Relaxed surfaces of LaPd2Sn (Pmma)

Miller indices refer to the conventional cell with roughly a = 5.8 Å, b = 4.3 Å, c = 7.2 Å. A slab's termination, or an adsorbate's site, needn't be the most stable one. Unless it was free, the lattice is the bulk crystal's, which may come from another functional.

A (001) slab (4 La, 8 Pd and 4 Sn atoms), relaxed in r2SCAN:
16
Lattice="4.4595 0 0 0 5.7429 0 0 0 27.6867" pbc="T T F"
Sn 2.23 1.436 7.875
La 0 4.307 8.49
Pd 0 1.436 9.327
Pd 2.23 2.893 10.329
Pd 2.23 5.721 10.329
Pd 0 4.307 11.454
La 0 1.436 12.198
Sn 2.23 4.307 12.862
Sn 2.23 1.436 14.824
La 0 4.307 15.489
Pd 0 1.436 16.232
Pd 2.23 0.022 17.358
Pd 2.23 2.85 17.358
Pd 0 4.307 18.359
La 0 1.436 19.197
Sn 2.23 4.307 19.812
